Relaxed point defects in STeBa2 (R-3m)

Each is one defect in a periodic cell, named by the atoms that it adds and removes. Nearby atoms may have rearranged, and its site needn't be the most stable one. Unless it was free, the lattice is the bulk crystal's, which may come from another functional.

One S vacancy (Ba24S11Te12, charge +2), loosely relaxed in r2SCAN+rVV10:
47
Lattice="-9.4478 2.7273 -7.7727 -2.3619 -9.5457 -7.7727 -11.8097 1.3637 7.7727" pbc="T T T"
Te -11.813 -4.125 -11.739
Ba -11.807 -6.818 -9.572
Ba -7.097 -6.82 -9.558
Ba -9.453 -2.739 -9.559
Ba -14.184 -2.757 -9.542
S -14.161 -5.464 -7.777
S -9.467 -5.468 -7.786
S -11.78 -1.367 -7.801
S -18.9 -5.477 -7.749
Ba -7.121 -4.113 -6.053
Ba -14.139 0.016 -6.083
Ba -9.495 -8.168 -6.016
Ba -16.494 -4.091 -6.012
Ba -11.82 -4.142 -6.016
Ba -4.924 -8.061 -5.909
Ba -21.059 -3.977 -5.889
Ba -9.441 -0.233 -5.91
Te -11.759 1.391 -3.99
Te -7.113 1.376 -3.965
Te -7.167 -6.792 -3.851
Te -4.799 -2.773 -3.931
Te -14.147 -2.643 -3.931
Te -16.443 1.341 -3.929
Te -16.499 -6.829 -3.815
Te -11.851 -6.841 -3.791
Te -9.464 -2.811 -3.848
Te -18.811 -2.68 -3.85
Ba -14.169 -5.218 -1.868
Ba -2.555 -1.478 -1.895
Ba -18.686 2.61 -1.871
Ba -7.115 -1.361 -1.769
Ba -11.794 -1.31 -1.764
Ba -14.116 2.715 -1.765
Ba -9.472 -5.471 -1.697
Ba -16.487 -1.339 -1.726
S -16.519 -4.109 -0.004
S -11.829 -4.085 0.023
S -7.082 -4.089 -0.004
S -18.903 0.021 -0.005
S -14.143 0.016 0.007
S -9.449 0.01 -0.004
S -4.708 0.023 -0.03
Ba -14.158 -2.713 1.777
Ba -9.425 -2.694 1.763
Ba -16.514 1.365 1.778
Ba -11.803 1.366 1.792
Te -11.797 -1.328 3.957

One S vacancy (Ba24S11Te12, charge +1, atomic moments summing to 0.2 μB), relaxed in r2SCAN+rVV10:
47
Lattice="-9.4478 2.7273 -7.7727 -2.3619 -9.5457 -7.7727 -11.8097 1.3637 7.7727" pbc="T T T"
Te -11.809 -4.104 -11.696
Ba -11.806 -6.818 -9.557
Ba -7.091 -6.815 -9.551
Ba -9.447 -2.735 -9.55
Ba -14.176 -2.743 -9.543
S -18.889 -5.466 -7.762
S -14.165 -5.457 -7.777
S -9.457 -5.462 -7.78
S -11.795 -1.37 -7.788
Ba -9.472 -8.175 -6.016
Ba -4.816 -8.126 -5.966
Ba -16.509 -4.09 -6.01
Ba -11.813 -4.119 -6.017
Ba -7.102 -4.101 -6.031
Ba -21.163 -4.037 -5.959
Ba -9.445 -0.111 -5.967
Ba -14.155 0.009 -6.046
Te -16.516 -6.822 -3.855
Te -7.118 -6.808 -3.878
Te -9.456 -2.759 -3.877
Te -18.859 -2.706 -3.879
Te -14.157 -2.693 -3.904
Te -4.753 -2.745 -3.903
Te -16.493 1.356 -3.9
Te -11.784 1.375 -3.933
Te -7.096 1.368 -3.923
Te -11.823 -6.827 -3.848
Ba -14.165 -5.342 -1.814
Ba -7.101 -1.362 -1.769
Ba -2.448 -1.417 -1.821
Ba -11.798 -1.333 -1.764
Ba -18.794 2.674 -1.813
Ba -14.137 2.721 -1.765
Ba -9.455 -5.46 -1.735
Ba -16.509 -1.351 -1.748
S -16.525 -4.096 -0.004
S -11.814 -4.082 0.009
S -7.081 -4.09 -0.004
S -18.895 0.008 -0.004
S -14.153 0.009 0.001
S -9.445 0.004 -0.004
S -4.72 0.013 -0.018
Ba -14.164 -2.718 1.77
Ba -9.433 -2.709 1.762
Ba -16.52 1.363 1.77
Ba -11.804 1.366 1.778
Te -11.8 -1.35 3.917

One Te vacancy (Ba24S12Te11, charge +2), relaxed in r2SCAN+rVV10:
47
Lattice="-9.4478 2.7273 -7.7727 -2.3619 -9.5457 -7.7727 -11.8097 1.3637 7.7727" pbc="T T T"
Te -11.814 -4.079 -11.664
Ba -11.806 -6.821 -9.567
Ba -7.07 -6.814 -9.583
Ba -14.189 -2.733 -9.578
Ba -9.43 -2.723 -9.583
S -9.469 -5.472 -7.758
S -18.919 -5.444 -7.806
S -16.53 -1.365 -7.767
S -11.816 -1.367 -7.786
S -14.142 -5.474 -7.749
Ba -9.345 -8.244 -6.159
Ba -11.808 -3.979 -6.158
Ba -4.736 -8.194 -5.974
Ba -21.257 -4.096 -5.989
Ba -16.513 -4.113 -5.999
Ba -7.09 -4.098 -6.015
Ba -14.185 -0.014 -5.99
Ba -9.46 -0.013 -5.973
Te -16.416 -6.823 -3.89
Te -7.199 -6.821 -3.893
Te -14.121 -2.82 -3.891
Te -9.503 -2.833 -3.892
Te -18.877 -2.723 -3.905
Te -4.722 -2.732 -3.89
Te -7.078 1.343 -3.891
Te -16.582 1.448 -3.891
Te -11.822 1.352 -3.881
Ba -16.516 -1.359 -1.793
Ba -11.803 -1.392 -1.786
Ba -7.095 -1.384 -1.806
Ba -2.354 -1.364 -1.768
Ba -14.189 2.741 -1.785
Ba -14.271 -5.401 -1.624
Ba -9.348 -5.403 -1.625
Ba -18.894 2.607 -1.624
S -14.146 -8.173 -0.024
S -16.528 -4.088 0.003
S -11.809 -4.126 -0.034
S -18.886 -0.004 0.003
S -14.173 -0.006 -0.016
S -9.446 0.026 0.023
S -4.725 -0.011 -0.014
Ba -11.905 1.303 1.614
Ba -14.158 -2.714 1.796
Ba -9.451 -2.705 1.775
Ba -16.512 1.361 1.797
Te -11.751 -1.265 3.883

One Ba vacancy (Ba23S12Te12, charge -2), relaxed in r2SCAN+rVV10:
47
Lattice="-9.4478 2.7273 -7.7727 -2.3619 -9.5457 -7.7727 -11.8097 1.3637 7.7727" pbc="T T T"
Te -11.819 -4.068 -11.698
Ba -14.159 -2.806 -9.554
Ba -7.164 -6.828 -9.533
Ba -9.496 -2.789 -9.533
S -18.904 -5.449 -7.792
S -11.821 -1.38 -7.786
S -14.344 -5.361 -7.658
S -9.277 -5.357 -7.657
Ba -9.516 -8.146 -6.122
Ba -11.811 -4.171 -6.124
Ba -4.715 -8.185 -5.977
Ba -21.293 -4.111 -5.957
Ba -16.568 -4.081 -5.977
Ba -7.039 -4.062 -5.996
Ba -14.184 -0.006 -6.023
Ba -9.447 0.012 -5.976
Te -16.513 -6.833 -3.87
Te -11.813 -6.818 -3.891
Te -7.121 -6.818 -3.918
Te -9.469 -2.755 -3.919
Te -14.138 -2.734 -3.895
Te -7.072 1.347 -3.924
Te -16.524 1.393 -3.891
Te -11.822 1.358 -3.945
Te -18.914 -2.737 -3.838
Te -4.703 -2.716 -3.846
Ba -9.453 -5.456 -1.765
Ba -14.171 -5.44 -1.766
Ba -16.513 -1.353 -1.784
Ba -11.747 -1.293 -1.794
Ba -7.148 -1.312 -1.784
Ba -18.884 2.722 -1.767
Ba -14.08 2.747 -1.795
Ba -2.359 -1.363 -1.75
S -14.168 -8.179 -0.011
S -16.513 -4.076 -0.025
S -11.809 -4.1 -0.019
S -7.106 -4.102 -0.022
S -18.871 0.012 -0.026
S -14.147 0.015 -0.028
S -4.746 -0.001 -0.015
S -9.453 -0.195 0.115
Ba -11.746 1.4 1.662
Ba -9.455 -2.763 1.795
Ba -14.152 -2.719 1.768
Ba -16.517 1.377 1.769
Te -11.812 -1.337 3.898

One Ba vacancy (Ba23S12Te12, charge -1, atomic moments summing to 0.6 μB), relaxed in r2SCAN+rVV10:
47
Lattice="-9.4478 2.7273 -7.7727 -2.3619 -9.5457 -7.7727 -11.8097 1.3637 7.7727" pbc="T T T"
Te -11.823 -4.111 -11.675
Ba -7.153 -6.815 -9.511
Ba -14.183 -2.801 -9.516
Ba -9.475 -2.787 -9.504
S -18.903 -5.45 -7.788
S -11.822 -1.379 -7.785
S -14.351 -5.361 -7.659
S -9.274 -5.355 -7.66
Ba -9.522 -8.143 -6.121
Ba -11.813 -4.175 -6.121
Ba -4.741 -8.181 -6.023
Ba -21.267 -4.1 -6.017
Ba -16.565 -4.073 -5.97
Ba -7.041 -4.063 -5.997
Ba -14.187 -0.004 -6.033
Ba -9.451 -0.007 -6.016
Te -16.533 -6.833 -3.874
Te -11.816 -6.82 -3.888
Te -7.107 -6.82 -3.917
Te -14.127 -2.715 -3.892
Te -9.463 -2.744 -3.919
Te -16.509 1.392 -3.891
Te -11.786 1.382 -3.93
Te -7.106 1.364 -3.903
Te -18.93 -2.745 -3.841
Te -4.7 -2.718 -3.849
Ba -9.451 -5.457 -1.777
Ba -14.168 -5.44 -1.777
Ba -16.516 -1.354 -1.786
Ba -11.742 -1.304 -1.781
Ba -18.882 2.723 -1.778
Ba -14.09 2.756 -1.784
Ba -2.357 -1.362 -1.747
Ba -7.155 -1.332 -1.75
S -14.167 -8.178 -0.01
S -16.505 -4.079 -0.019
S -11.809 -4.101 -0.013
S -7.104 -4.1 -0.014
S -18.87 0.02 -0.019
S -14.154 0.01 -0.015
S -4.746 -0.003 -0.016
S -9.455 -0.201 0.116
Ba -14.149 -2.711 1.731
Ba -16.512 1.381 1.739
Ba -11.739 1.405 1.662
Ba -9.448 -2.764 1.802
Te -11.826 -1.363 3.894

One interstitial Te atom (Ba24S12Te13, charge -2), relaxed in r2SCAN+rVV10:
49
Lattice="-9.4478 2.7273 -7.7727 -2.3619 -9.5457 -7.7727 -11.8097 1.3637 7.7727" pbc="T T T"
Te -11.841 -4.169 -11.602
Ba -11.883 -6.862 -9.509
Ba -7.076 -6.853 -9.542
Ba -14.168 -2.741 -9.493
Ba -9.472 -2.702 -9.542
S -4.712 -6.021 -7.908
S -7.558 -1.074 -7.911
S -9.485 -5.475 -7.815
S -18.9 -5.404 -7.763
S -23.59 -5.441 -7.738
S -14.146 -5.41 -7.725
S -16.569 -1.385 -7.704
S -11.83 -1.382 -7.74
Ba -14.167 0.004 -6.069
Ba -4.742 -8.261 -5.961
Ba -9.414 -8.13 -6.045
Ba -21.32 -4.129 -6.017
Ba -16.527 -4.117 -6.017
Ba -11.751 -4.086 -6.042
Ba -9.52 0.022 -5.962
Ba -7.237 -4.176 -5.899
Te -19.006 -2.791 -3.972
Te -14.062 -2.785 -3.979
Te -16.529 1.494 -3.977
Te -16.485 -6.805 -3.88
Te -11.717 -6.768 -3.888
Te -11.884 1.32 -3.861
Te -7.078 -6.842 -3.83
Te -9.469 -2.707 -3.827
Te -7.165 1.374 -3.83
Te -4.7 -2.714 -3.516
Ba -16.526 -1.35 -2.309
Ba -14.143 -5.477 -1.761
Ba -18.901 2.766 -1.76
Ba -9.431 -5.444 -1.734
Ba -11.804 -1.357 -1.723
Ba -7.096 -1.354 -1.72
Ba -2.309 -1.331 -1.711
Ba -14.162 2.736 -1.727
S -13.701 0.28 -0.09
S -11.767 -4.121 0.013
S -9.398 0 0.047
S -4.752 -0.01 0.032
Te -16.551 -1.386 0.713
Ba -9.465 -2.707 1.755
Ba -11.726 1.414 1.822
Ba -14.048 -2.829 1.877
Ba -16.554 1.511 1.869
Te -11.772 -1.324 3.893

S in place of one Ba atom (Ba23S13Te12, charge +2), relaxed in r2SCAN+rVV10:
48
Lattice="-9.4478 2.7273 -7.7727 -2.3619 -9.5457 -7.7727 -11.8097 1.3637 7.7727" pbc="T T T"
S -11.808 -6.794 -15.486
Te -11.809 -4.515 -11.39
S -11.832 -6.825 -10.472
Ba -14.242 -2.732 -9.472
Ba -7.076 -6.733 -9.442
Ba -9.391 -2.731 -9.442
S -11.822 -1.33 -7.781
S -18.94 -5.444 -7.747
S -14.324 -5.345 -7.714
S -9.293 -5.345 -7.715
Ba -9.516 -8.113 -6.117
Ba -4.79 -8.129 -6.131
Ba -11.806 -4.149 -6.12
Ba -21.215 -4.036 -6.127
Ba -9.458 -0.051 -6.138
Ba -14.222 -0.006 -6.099
Ba -7.063 -4.055 -5.963
Ba -16.544 -4.054 -5.937
Te -16.622 -6.805 -3.882
Te -11.819 -6.801 -3.894
Te -7.057 -6.826 -3.914
Te -18.973 -2.75 -3.854
Te -9.464 -2.655 -3.919
Te -4.708 -2.703 -3.859
Te -14.084 -2.621 -3.903
Te -16.413 1.423 -3.903
Te -11.472 1.569 -3.634
Te -7.449 1.591 -3.63
Ba -14.179 -5.421 -1.833
Ba -9.442 -5.425 -1.816
Ba -16.523 -1.333 -1.832
Ba -2.352 -1.336 -1.791
Ba -18.888 2.738 -1.836
Ba -11.739 -1.403 -1.683
Ba -7.142 -1.391 -1.7
Ba -14.186 2.843 -1.683
S -16.48 -4.063 0.021
S -11.842 -4.097 0.023
S -7.088 -4.071 0.021
S -14.185 0.017 0.002
S -4.719 0.008 -0.005
S -18.866 0.066 0.019
S -9.447 -0.152 0.055
Ba -14.173 -2.63 1.694
Ba -16.471 1.345 1.696
Ba -11.742 1.427 1.669
Ba -9.44 -2.721 1.834
Te -11.862 -1.415 3.892

S in place of one Ba atom (Ba23S13Te12, charge -2), loosely relaxed in r2SCAN+rVV10:
48
Lattice="-9.4478 2.7273 -7.7727 -2.3619 -9.5457 -7.7727 -11.8097 1.3637 7.7727" pbc="T T T"
Te -11.776 -4.06 -11.785
Ba -7.13 -6.852 -9.551
Ba -14.092 -2.834 -9.61
Ba -9.501 -2.815 -9.536
S -12.973 -6.176 -8.383
S -18.864 -5.466 -7.812
S -16.531 -1.415 -7.822
S -11.809 -1.414 -7.824
S -9.181 -5.366 -7.681
S -14.589 -5.214 -7.5
Ba -9.517 -8.148 -6.183
Ba -11.777 -4.207 -6.152
Ba -14.177 -0.038 -6.075
Ba -4.686 -8.2 -6.026
Ba -21.281 -4.134 -6.002
Ba -6.981 -4.078 -6.017
Ba -9.408 -0.016 -6.017
Ba -16.689 -4.015 -5.889
Te -9.432 -2.788 -3.961
Te -11.807 1.315 -4.049
Te -7.042 1.331 -3.954
Te -7.078 -6.853 -3.942
Te -16.482 -6.844 -3.901
Te -11.78 -6.836 -3.908
Te -14.12 -2.746 -3.916
Te -4.651 -2.741 -3.864
Te -16.479 1.392 -3.915
Te -18.944 -2.726 -3.825
Ba -14.134 -5.453 -1.795
Ba -9.413 -5.479 -1.798
Ba -16.483 -1.358 -1.803
Ba -2.323 -1.372 -1.772
Ba -11.696 -1.295 -1.841
Ba -7.112 -1.345 -1.816
Ba -18.845 2.705 -1.793
Ba -14.008 2.7 -1.85
S -16.468 -4.083 -0.063
S -11.767 -4.112 -0.054
S -18.836 -0.004 -0.053
S -14.1 0.018 -0.069
S -4.721 -0.019 -0.051
S -9.392 -0.265 0.067
Ba -11.694 1.378 1.64
Ba -14.108 -2.717 1.715
Ba -16.479 1.362 1.74
Ba -9.429 -2.773 1.773
Te -11.778 -1.354 3.877
S -11.772 1.343 7.727

S in place of one Ba atom (Ba23S13Te12, charge -4), loosely relaxed in r2SCAN+rVV10:
48
Lattice="-9.4478 2.7273 -7.7727 -2.3619 -9.5457 -7.7727 -11.8097 1.3637 7.7727" pbc="T T T"
Te -11.831 -4.04 -11.741
Ba -14.188 -2.795 -9.584
Ba -7.134 -6.843 -9.547
Ba -9.495 -2.757 -9.546
S -11.793 -6.807 -7.762
S -18.962 -5.444 -7.797
S -14.72 -5.177 -7.795
S -8.892 -5.135 -7.774
S -11.825 -1.345 -7.839
Ba -9.642 -8.07 -6.28
Ba -11.809 -4.314 -6.279
Ba -14.191 -0.013 -6.063
Ba -4.739 -8.175 -5.996
Ba -21.329 -4.131 -5.975
Ba -6.921 -3.996 -5.962
Ba -9.451 -0.016 -5.996
Ba -16.662 -4.042 -5.949
Te -7.152 -6.799 -3.984
Te -9.464 -2.792 -3.984
Te -7.053 1.319 -3.972
Te -11.836 1.35 -3.995
Te -16.466 -6.833 -3.917
Te -14.165 -2.755 -3.946
Te -4.617 -2.67 -3.864
Te -16.555 1.382 -3.949
Te -11.8 -6.813 -3.774
Te -18.977 -2.772 -3.831
Ba -11.759 -1.342 -1.856
Ba -14.13 2.76 -1.857
Ba -14.165 -5.444 -1.793
Ba -9.433 -5.447 -1.775
Ba -16.531 -1.363 -1.819
Ba -7.149 -1.345 -1.816
Ba -2.328 -1.345 -1.774
Ba -18.885 2.727 -1.794
S -14.176 -0.003 -0.115
S -4.716 -0.022 -0.064
S -11.833 -4.152 -0.025
S -16.449 -4.072 -0.035
S -7.084 -4.09 -0.03
S -9.475 -0.615 -0.023
S -0.019 -0.011 -0.008
S -18.836 0.063 -0.035
Ba -11.602 1.482 1.479
Ba -14.109 -2.692 1.726
Ba -16.469 1.4 1.728
Ba -9.469 -2.866 1.823
Te -11.79 -1.303 3.85

S in place of one Ba atom (Ba23S13Te12, charge +1, atomic moments summing to 0.6 μB), relaxed in r2SCAN+rVV10:
48
Lattice="-9.4478 2.7273 -7.7727 -2.3619 -9.5457 -7.7727 -11.8097 1.3637 7.7727" pbc="T T T"
S -11.804 -6.793 -15.51
Te -11.832 -4.254 -11.563
S -11.825 -6.802 -11.068
Ba -14.233 -2.753 -9.451
Ba -7.113 -6.746 -9.432
Ba -9.418 -2.754 -9.429
S -11.826 -1.347 -7.767
S -18.919 -5.437 -7.746
S -9.28 -5.337 -7.652
S -16.531 -1.341 -7.74
S -14.347 -5.337 -7.644
Ba -9.523 -8.116 -6.091
Ba -4.779 -8.133 -6.114
Ba -11.811 -4.155 -6.092
Ba -21.227 -4.052 -6.101
Ba -14.202 0.007 -6.065
Ba -9.452 -0.039 -6.113
Ba -7.055 -4.052 -5.937
Ba -16.551 -4.043 -5.909
Te -16.609 -6.803 -3.855
Te -11.813 -6.798 -3.865
Te -7.059 -6.835 -3.893
Te -9.469 -2.664 -3.894
Te -14.089 -2.621 -3.869
Te -16.422 1.421 -3.866
Te -18.974 -2.75 -3.825
Te -4.71 -2.702 -3.825
Te -11.638 1.483 -3.789
Te -7.25 1.459 -3.796
Ba -14.177 -5.416 -1.807
Ba -9.434 -5.426 -1.787
Ba -16.52 -1.334 -1.795
Ba -2.356 -1.34 -1.765
Ba -18.885 2.738 -1.806
Ba -11.73 -1.367 -1.664
Ba -7.158 -1.369 -1.681
Ba -14.154 2.83 -1.663
S -16.496 -4.059 0.015
S -11.823 -4.089 0.025
S -18.868 0.049 0.016
S -14.181 0.014 0.026
S -4.738 0.012 0.005
S -9.451 -0.178 0.129
Ba -14.171 -2.664 1.729
Ba -16.493 1.362 1.729
Ba -11.744 1.422 1.702
Ba -9.432 -2.733 1.862
Te -11.852 -1.411 3.919

S in place of one Ba atom (Ba23S13Te12, charge -1, atomic moments summing to 0.6 μB), loosely relaxed in r2SCAN+rVV10:
48
Lattice="-9.4478 2.7273 -7.7727 -2.3619 -9.5457 -7.7727 -11.8097 1.3637 7.7727" pbc="T T T"
Te -11.792 -4.111 -11.75
Ba -14.119 -2.827 -9.571
Ba -7.126 -6.842 -9.542
Ba -9.475 -2.81 -9.505
S -13.019 -6.161 -8.434
S -18.863 -5.466 -7.807
S -16.525 -1.403 -7.813
S -11.807 -1.408 -7.816
S -9.184 -5.365 -7.682
S -14.598 -5.211 -7.482
Ba -9.515 -8.147 -6.179
Ba -11.773 -4.213 -6.153
Ba -4.718 -8.193 -6.078
Ba -21.252 -4.132 -6.054
Ba -14.179 -0.031 -6.089
Ba -9.397 -0.036 -6.055
Ba -6.984 -4.081 -6.013
Ba -16.697 -4.004 -5.88
Te -9.432 -2.778 -3.962
Te -11.762 1.339 -4.019
Te -7.062 -6.859 -3.939
Te -16.493 -6.84 -3.904
Te -11.783 -6.839 -3.911
Te -4.641 -2.752 -3.872
Te -14.103 -2.72 -3.92
Te -16.456 1.39 -3.913
Te -7.083 1.354 -3.936
Te -18.96 -2.725 -3.825
Ba -14.129 -5.452 -1.808
Ba -9.407 -5.481 -1.808
Ba -16.485 -1.359 -1.805
Ba -7.112 -1.358 -1.802
Ba -2.322 -1.375 -1.777
Ba -11.687 -1.319 -1.816
Ba -18.84 2.703 -1.803
Ba -14.016 2.712 -1.827
S -16.464 -4.088 -0.059
S -14.106 0.008 -0.054
S -4.718 -0.024 -0.053
S -11.767 -4.118 -0.044
S -18.831 0 -0.047
S -9.39 -0.266 0.067
Ba -11.688 1.379 1.637
Ba -14.108 -2.713 1.684
Ba -16.48 1.366 1.726
Ba -9.421 -2.772 1.784
Te -11.788 -1.382 3.871
S -11.774 1.345 7.726

S in place of one Ba atom (Ba23S13Te12, charge -3, atomic moments summing to 0.6 μB), loosely relaxed in r2SCAN+rVV10:
48
Lattice="-9.4478 2.7273 -7.7727 -2.3619 -9.5457 -7.7727 -11.8097 1.3637 7.7727" pbc="T T T"
Te -11.835 -4.047 -11.781
Ba -7.121 -6.875 -9.577
Ba -14.167 -2.849 -9.578
Ba -9.55 -2.808 -9.553
S -11.488 -6.446 -8.018
S -18.953 -5.458 -7.809
S -11.836 -1.368 -7.818
S -14.623 -5.287 -7.729
S -9.036 -5.281 -7.696
Ba -9.623 -8.102 -6.238
Ba -11.84 -4.183 -6.133
Ba -14.205 -0.007 -6.056
Ba -4.744 -8.19 -6.005
Ba -21.322 -4.139 -5.988
Ba -16.656 -4.061 -5.959
Ba -6.959 -4.028 -5.97
Ba -9.451 -0.003 -5.994
Te -7.151 -6.823 -3.974
Te -9.458 -2.777 -3.953
Te -11.838 1.346 -3.969
Te -7.046 1.315 -3.973
Te -16.443 -6.861 -3.941
Te -14.193 -2.74 -3.916
Te -4.658 -2.71 -3.86
Te -16.568 1.383 -3.948
Te -11.803 -6.818 -3.816
Te -18.978 -2.766 -3.825
Ba -14.149 2.743 -1.851
Ba -14.178 -5.451 -1.784
Ba -9.439 -5.467 -1.779
Ba -16.544 -1.351 -1.807
Ba -2.342 -1.366 -1.787
Ba -11.766 -1.338 -1.839
Ba -7.144 -1.339 -1.811
Ba -18.904 2.708 -1.792
S -14.141 0.015 -0.097
S -4.74 -0.021 -0.057
S -16.496 -4.075 -0.049
S -11.82 -4.14 -0.043
S -7.097 -4.112 -0.041
S -9.473 -0.449 0.032
S -18.876 0.013 -0.04
S -0.024 -0.018 -0.024
Ba -11.523 1.535 1.445
Ba -14.122 -2.687 1.716
Ba -16.471 1.374 1.728
Ba -9.478 -2.841 1.801
Te -11.802 -1.308 3.841

Te in place of one Ba atom (Ba23S12Te13, charge +2), relaxed in r2SCAN+rVV10:
48
Lattice="-9.4478 2.7273 -7.7727 -2.3619 -9.5457 -7.7727 -11.8097 1.3637 7.7727" pbc="T T T"
S -11.808 -6.816 -15.521
Te -11.809 -4.412 -11.386
Te -11.83 -6.815 -9.73
Ba -7.063 -6.803 -9.516
Ba -14.196 -2.715 -9.518
Ba -9.419 -2.714 -9.509
S -13.993 -5.557 -7.975
S -9.568 -5.523 -7.931
S -11.804 -1.331 -7.763
S -18.91 -5.464 -7.736
S -4.712 -5.465 -7.746
S -16.51 -1.353 -7.743
S -7.086 -1.348 -7.747
Ba -9.479 -8.153 -6.077
Ba -11.797 -4.131 -6.073
Ba -4.744 -8.174 -6.045
Ba -21.247 -4.087 -6.049
Ba -16.536 -4.08 -5.996
Ba -7.094 -4.096 -6.012
Ba -14.171 0.002 -6.033
Ba -9.448 -0.02 -6.044
Te -16.564 -6.814 -3.927
Te -11.814 -6.821 -3.901
Te -7.08 -6.824 -3.906
Te -18.908 -2.731 -3.908
Te -14.135 -2.699 -3.921
Te -9.449 -2.719 -3.905
Te -4.736 -2.734 -3.897
Te -16.489 1.384 -3.918
Te -11.535 1.521 -3.606
Te -7.363 1.52 -3.621
Ba -14.172 -5.457 -1.806
Ba -9.452 -5.457 -1.792
Ba -16.528 -1.36 -1.799
Ba -2.347 -1.355 -1.795
Ba -18.898 2.728 -1.805
Ba -11.799 -1.407 -1.741
Ba -7.09 -1.388 -1.745
Ba -14.204 2.757 -1.741
S -9.448 0.164 -0.173
S -11.828 -4.1 0.036
S -14.208 -0.019 0.026
S -4.691 -0.01 0.008
Ba -14.183 -2.711 1.739
Ba -16.53 1.35 1.745
Ba -11.773 1.379 1.707
Ba -9.44 -2.724 1.77
Te -11.823 -1.399 3.85

Te in place of one Ba atom (Ba23S12Te13, charge -4), relaxed in r2SCAN+rVV10:
48
Lattice="-9.4478 2.7273 -7.7727 -2.3619 -9.5457 -7.7727 -11.8097 1.3637 7.7727" pbc="T T T"
Te -11.845 -4.017 -11.845
Ba -14.151 -2.865 -9.557
Ba -7.256 -6.862 -9.515
Ba -9.579 -2.863 -9.513
Te -11.817 -6.809 -8.589
S -18.931 -5.438 -7.809
S -11.844 -1.387 -7.821
S -14.71 -5.166 -7.615
S -8.918 -5.154 -7.589
Ba -9.642 -8.08 -6.267
Ba -11.823 -4.3 -6.255
Ba -14.226 -0.031 -6.079
Ba -4.748 -8.161 -6.044
Ba -21.32 -4.128 -6.002
Ba -9.439 -0.033 -6.043
Ba -16.701 -4.017 -5.874
Ba -6.882 -3.974 -5.903
Te -11.843 1.347 -4.116
Te -7.035 1.294 -4.069
Te -7.135 -6.821 -3.965
Te -9.473 -2.771 -3.961
Te -16.503 -6.824 -3.863
Te -14.133 -2.722 -3.908
Te -16.512 1.4 -3.911
Te -11.806 -6.816 -3.838
Te -19.012 -2.788 -3.756
Te -4.61 -2.668 -3.807
Ba -14.161 -5.423 -1.786
Ba -9.425 -5.447 -1.78
Ba -16.527 -1.359 -1.802
Ba -7.186 -1.289 -1.79
Ba -11.698 -1.23 -1.833
Ba -18.864 2.718 -1.787
Ba -14.001 2.756 -1.832
Ba -2.331 -1.348 -1.737
S -14.134 0.022 -0.096
S -16.463 -4.053 -0.049
S -11.807 -4.128 -0.037
S -7.111 -4.106 -0.035
S -18.826 0.041 -0.047
S -4.761 -0.019 -0.05
S -9.456 -0.601 0.151
Ba -11.628 1.473 1.523
Ba -14.103 -2.666 1.714
Ba -16.444 1.391 1.717
Ba -9.467 -2.905 1.893
Te -11.799 -1.335 3.906
S -11.802 1.366 7.73

Te in place of one Ba atom (Ba23S12Te13, charge -1, atomic moments summing to 0.6 μB), relaxed in r2SCAN+rVV10:
48
Lattice="-9.4478 2.7273 -7.7727 -2.3619 -9.5457 -7.7727 -11.8097 1.3637 7.7727" pbc="T T T"
Te -11.782 -4.096 -11.756
Ba -7.14 -6.854 -9.532
Ba -14.196 -2.645 -9.524
Ba -9.509 -2.814 -9.434
Te -12.404 -5.565 -9.282
S -18.88 -5.475 -7.813
S -16.558 -1.395 -7.774
S -11.83 -1.329 -7.761
S -14.384 -5.476 -7.571
S -9.189 -5.401 -7.611
Ba -9.506 -8.171 -6.102
Ba -11.759 -4.118 -6.074
Ba -4.771 -8.243 -6.024
Ba -21.227 -4.176 -6.037
Ba -7.001 -4.075 -5.965
Ba -14.196 -0.007 -6.003
Ba -9.447 0.017 -5.965
Ba -16.621 -4.065 -5.937
Te -11.845 1.321 -3.968
Te -16.499 -6.844 -3.901
Te -11.811 -6.837 -3.903
Te -7.066 -6.837 -3.873
Te -14.158 -2.751 -3.904
Te -9.436 -2.76 -3.905
Te -4.677 -2.7 -3.854
Te -16.55 1.359 -3.888
Te -7.087 1.367 -3.906
Te -18.958 -2.755 -3.831
Ba -14.167 -5.459 -1.78
Ba -9.448 -5.468 -1.781
Ba -16.539 -1.384 -1.776
Ba -11.749 -1.316 -1.804
Ba -7.158 -1.294 -1.774
Ba -18.899 2.693 -1.777
Ba -14.125 2.675 -1.831
Ba -2.345 -1.353 -1.744
S -16.49 -4.11 0.003
S -11.828 -4.129 -0.002
S -18.883 -0.008 -0.014
S -14.156 -0.033 -0.021
S -4.746 -0.022 -0.016
S -9.457 -0.215 0.124
Ba -14.165 -2.697 1.722
Ba -11.744 1.267 1.734
Ba -9.47 -2.792 1.793
Ba -16.53 1.372 1.766
Te -11.839 -1.431 3.927
S -11.798 1.359 7.759

Te in place of one Ba atom (Ba23S12Te13, charge -3, atomic moments summing to 0.6 μB), relaxed in r2SCAN+rVV10:
48
Lattice="-9.4478 2.7273 -7.7727 -2.3619 -9.5457 -7.7727 -11.8097 1.3637 7.7727" pbc="T T T"
Te -11.818 -4.024 -11.858
Ba -14.113 -2.895 -9.572
Ba -7.12 -6.852 -9.544
Ba -9.568 -2.873 -9.52
Te -12.202 -6.479 -8.598
S -18.919 -5.458 -7.803
S -11.829 -1.391 -7.809
S -8.989 -5.292 -7.656
S -14.658 -5.231 -7.582
Ba -9.636 -8.067 -6.273
Ba -11.808 -4.193 -6.128
Ba -14.217 -0.017 -6.076
Ba -4.741 -8.179 -6.033
Ba -21.298 -4.132 -5.993
Ba -6.931 -4.025 -5.953
Ba -9.428 -0.012 -6.01
Ba -16.689 -4.023 -5.886
Te -11.846 1.33 -4.083
Te -7.129 -6.844 -3.963
Te -16.476 -6.847 -3.89
Te -11.798 -6.822 -3.851
Te -9.444 -2.772 -3.948
Te -14.144 -2.72 -3.9
Te -7.056 1.332 -3.949
Te -16.52 1.414 -3.933
Te -18.983 -2.749 -3.794
Te -4.617 -2.722 -3.837
Ba -9.413 -5.468 -1.784
Ba -14.149 -5.435 -1.779
Ba -7.115 -1.36 -1.806
Ba -16.525 -1.338 -1.808
Ba -11.696 -1.253 -1.831
Ba -18.872 2.708 -1.791
Ba -14.039 2.732 -1.837
Ba -2.328 -1.371 -1.749
S -16.463 -4.056 -0.06
S -11.785 -4.115 -0.053
S -14.135 0.024 -0.079
S -4.747 -0.013 -0.058
S -7.087 -4.135 -0.041
S -18.849 0.021 -0.035
S -9.384 -0.459 0.093
Ba -11.679 1.419 1.603
Ba -14.106 -2.683 1.702
Ba -16.485 1.383 1.75
Ba -9.457 -2.848 1.831
Te -11.797 -1.36 3.895
S -11.797 1.354 7.738
